Relaxed surfaces of GeLiZn2 (Fm-3m)

Miller indices refer to the conventional cell with roughly a = 6.0 Å. A slab's termination, or an adsorbate's site, needn't be the most stable one. Unless it was free, the lattice is the bulk crystal's, which may come from another functional.

A (111) slab (8 Ge, 8 Li and 16 Zn atoms), relaxed in r2SCAN with the first 14 atoms held:
32
Lattice="4.4419 0 0 0 7.6936 0 0 0 28.5672" pbc="T T F"
Zn 2.221 1.282 11.564
Zn 0 5.129 11.564
Li 0 0 12.47
Li 2.221 3.847 12.47
Zn 0 2.565 13.377
Zn 2.221 6.411 13.377
Ge 2.221 1.282 14.284
Ge 0 5.129 14.284
Zn 0 0 15.19
Zn 2.221 3.847 15.19
Li 0 2.565 16.097
Li 2.221 6.411 16.097
Zn 2.221 1.282 17.004
Zn 0 5.129 17.004
Ge 0 0.139 7.401
Zn 2.221 6.622 7.593
Zn 2.221 3.998 7.775
Zn 0 2.657 7.909
Li 2.221 1.386 8.737
Li 0 5.323 8.72
Zn 0 0.132 9.867
Ge 0 2.606 10.783
Ge 2.221 6.382 10.787
Ge 0 0.029 17.781
Ge 2.221 3.805 17.784
Zn 2.221 6.279 18.7
Li 2.221 1.088 19.847
Li 0 5.026 19.831
Zn 2.221 3.755 20.658
Zn 0 2.413 20.792
Zn 0 7.483 20.974
Ge 2.221 6.272 21.166

A (111) slab (4 Ge, 4 Li and 8 Zn atoms), relaxed in r2SCAN with the first 6 atoms held:
16
Lattice="4.4419 0 0 -2.221 3.8468 0 0 0 27.6605" pbc="T T F"
Zn 0 0 11.564
Ge 0 2.565 12.47
Zn 2.221 1.282 13.377
Li 0 0 14.284
Zn 0 2.565 15.19
Ge 2.221 1.282 16.097
Li 0 2.565 7.004
Zn 2.221 1.282 7.822
Ge 0 0 8.902
Zn 0 2.565 9.76
Li 2.221 1.282 10.673
Zn 0 0 17.003
Li 0 2.565 17.75
Zn 2.221 1.282 18.917
Ge 0 0 19.728
Zn 0 2.565 20.317

A (311) slab (14 Ge, 14 Li and 28 Zn atoms), relaxed in r2SCAN with the first 22 atoms held:
56
Lattice="4.4419 0 0 0 14.7322 0 0 0 27.3183" pbc="T T F"
Ge 0 0 11.292
Ge 2.221 7.366 11.292
Zn 2.221 4.688 11.765
Zn 0 12.054 11.765
Li 2.221 2.009 12.239
Li 0 9.375 12.239
Zn 0 6.696 12.712
Zn 2.221 14.063 12.712
Ge 0 4.018 13.186
Ge 2.221 11.384 13.186
Zn 0 1.339 13.659
Zn 2.221 8.705 13.659
Li 2.221 6.027 14.133
Li 0 13.393 14.133
Zn 2.221 3.348 14.606
Zn 0 10.714 14.606
Ge 2.221 0.67 15.08
Ge 0 8.036 15.08
Zn 0 5.357 15.553
Zn 2.221 12.723 15.553
Li 0 2.679 16.027
Li 2.221 10.045 16.027
Li 0 1.659 6.399
Zn 2.221 3.311 6.768
Zn 0 4.489 6.783
Ge 2.221 13.575 7.347
Ge 0 6.847 7.69
Zn 2.221 5.562 7.946
Zn 2.221 1.222 8.08
Li 2.221 8.408 8.056
Zn 0 14.388 8.39
Zn 2.221 11.588 8.742
Zn 0 2.085 9.578
Ge 2.221 3.37 9.644
Ge 0 10.518 9.621
Li 0 5.025 9.891
Zn 0 7.913 9.914
Li 2.221 14.009 10.061
Zn 2.221 10.023 10.916
Zn 2.221 7.344 16.533
Ge 2.221 4.792 16.699
Zn 0 14.612 16.669
Ge 0 12.021 16.77
Zn 0 9.342 17.415
Li 2.221 1.539 17.7
Zn 2.221 11.487 18.356
Ge 2.221 8.916 18.601
Zn 2.221 3.953 19.087
Zn 0 0.335 19.161
Zn 2.221 6.471 19.163
Zn 2.221 13.862 19.176
Ge 0 2.733 19.372
Li 0 12.42 19.5
Zn 0 5.316 19.551
Li 0 7.997 19.802
Li 2.221 1.551 20.487

A (331) slab (16 Ge, 16 Li and 32 Zn atoms), relaxed in r2SCAN with the first 22 atoms held:
64
Lattice="8.8838 0 0 2.221 9.6809 0 0 0 25.5892" pbc="T T F"
Zn 2.221 2.548 10.993
Zn 6.663 2.548 10.993
Ge 4.442 1.019 11.353
Ge 8.884 1.019 11.353
Zn 4.442 9.171 11.714
Zn 8.884 9.171 11.714
Li 2.221 7.643 12.074
Li 6.663 7.643 12.074
Zn 4.442 6.114 12.434
Zn 8.884 6.114 12.434
Ge 2.221 4.586 12.795
Ge 6.663 4.586 12.795
Zn 4.442 3.057 13.155
Zn 8.884 3.057 13.155
Li 2.221 1.529 13.515
Li 6.663 1.529 13.515
Zn 0 0 13.875
Zn 4.442 0 13.875
Ge 4.442 8.152 14.236
Ge 8.884 8.152 14.236
Zn 2.221 6.624 14.596
Zn 6.663 6.624 14.596
Li 2.23 7.383 6.033
Ge 2.232 9.672 7.303
Zn 4.361 8.177 7.604
Zn 8.973 8.188 7.599
Zn 3.572 5.747 7.771
Zn 9.764 5.768 7.774
Li 6.669 6.501 7.778
Zn 6.672 9.342 7.797
Zn 8.841 2.447 8.031
Zn 4.504 2.215 8.366
Ge 2.251 3.612 8.614
Ge 6.652 3.632 8.66
Li 2.169 0.873 8.836
Li 6.767 0.83 8.934
Zn 2.26 8.693 9.589
Ge 4.494 7.158 10.091
Ge 8.843 7.179 10.099
Li 8.91 4.032 10.319
Zn 6.694 5.612 10.317
Zn 2.204 5.736 10.29
Li 4.424 4.132 10.389
Li 4.459 5.04 15.2
Zn 6.679 3.435 15.299
Zn 2.19 3.559 15.272
Li 8.857 5.14 15.27
Ge 4.39 2.013 15.498
Ge 8.924 1.992 15.49
Zn 6.624 0.479 16
Li 2.117 8.342 16.655
Li 6.715 8.299 16.753
Ge 2.232 5.539 16.93
Ge 6.633 5.56 16.976
Zn 4.38 6.957 17.223
Zn 8.927 6.724 17.558
Li 2.214 2.67 17.812
Zn 5.312 3.424 17.818
Zn 8.004 3.404 17.815
Zn 4.433 9.51 17.792
Zn 4.523 0.994 17.985
Zn 8.794 0.984 17.99
Ge 8.873 9.18 18.286
Li 6.654 1.788 19.556

A (210) slab (16 Ge, 16 Li and 32 Zn atoms), relaxed in r2SCAN with the first 20 atoms held:
64
Lattice="7.6936 0 0 -2.5645 11.469 0 0 0 25.2973" pbc="T T F"
Li 2.565 2.294 11.244
Ge 3.847 5.161 11.244
Li 5.129 8.028 11.244
Ge -1.282 10.896 11.244
Zn 0 1.72 11.946
Zn 1.282 4.588 11.946
Zn 2.565 7.455 11.946
Zn 3.847 10.322 11.946
Ge 5.129 1.147 12.649
Li 6.411 4.014 12.649
Ge 0 6.881 12.649
Li 1.282 9.749 12.649
Zn 2.565 0.573 13.351
Zn 3.847 3.441 13.351
Zn 5.129 6.308 13.351
Zn -1.282 9.175 13.351
Li 0 0 14.053
Ge 1.282 2.867 14.053
Li 2.565 5.734 14.053
Ge 3.847 8.602 14.053
Li 1.389 2.612 7.081
Zn 2.764 9.506 7.139
Ge 7.414 0.261 7.265
Li -0.383 10.008 7.341
Zn 4.746 0.324 7.431
Zn 4.482 7.949 7.722
Zn 6.315 2.613 7.812
Zn -0.113 4.859 7.966
Li 1.737 7.127 8.173
Li 4.758 5.016 8.434
Ge -1.027 7.186 8.512
Ge 3.627 2.116 8.689
Zn 2.191 4.473 9.139
Zn 4.937 10.075 9.199
Zn 1.039 1.111 9.27
Li 5.988 0.668 9.911
Zn 0.924 11.208 9.909
Ge 2.581 9.218 10.047
Ge -0.056 3.419 10.178
Zn 0.117 8.459 10.374
Zn -1.257 5.742 10.576
Zn 5.056 2.929 10.673
Zn 5.999 2.198 14.744
Zn -0.057 5.102 14.741
Zn 1.022 7.877 14.868
Ge 5.114 4.61 15.16
Ge 0.052 10.376 15.261
Zn 2.74 10.39 15.628
Li 5.771 7.263 15.742
Zn 1.448 1.066 16.027
Zn 3.101 2.993 16.354
Zn 3.345 8.126 16.587
Ge 6.658 0.782 16.688
Ge 1.127 6.028 16.754
Li 0.34 3.325 16.935
Zn 3.623 5.465 17.094
Li -2.021 9.938 17.231
Li 3.956 0.527 17.275
Zn 1.118 9.111 17.266
Zn 5.452 2.882 17.405
Zn 6.199 5.167 17.82
Zn -0.508 7.603 18.133
Ge 4.811 7.285 18.442
Li 2.261 7.34 18.945
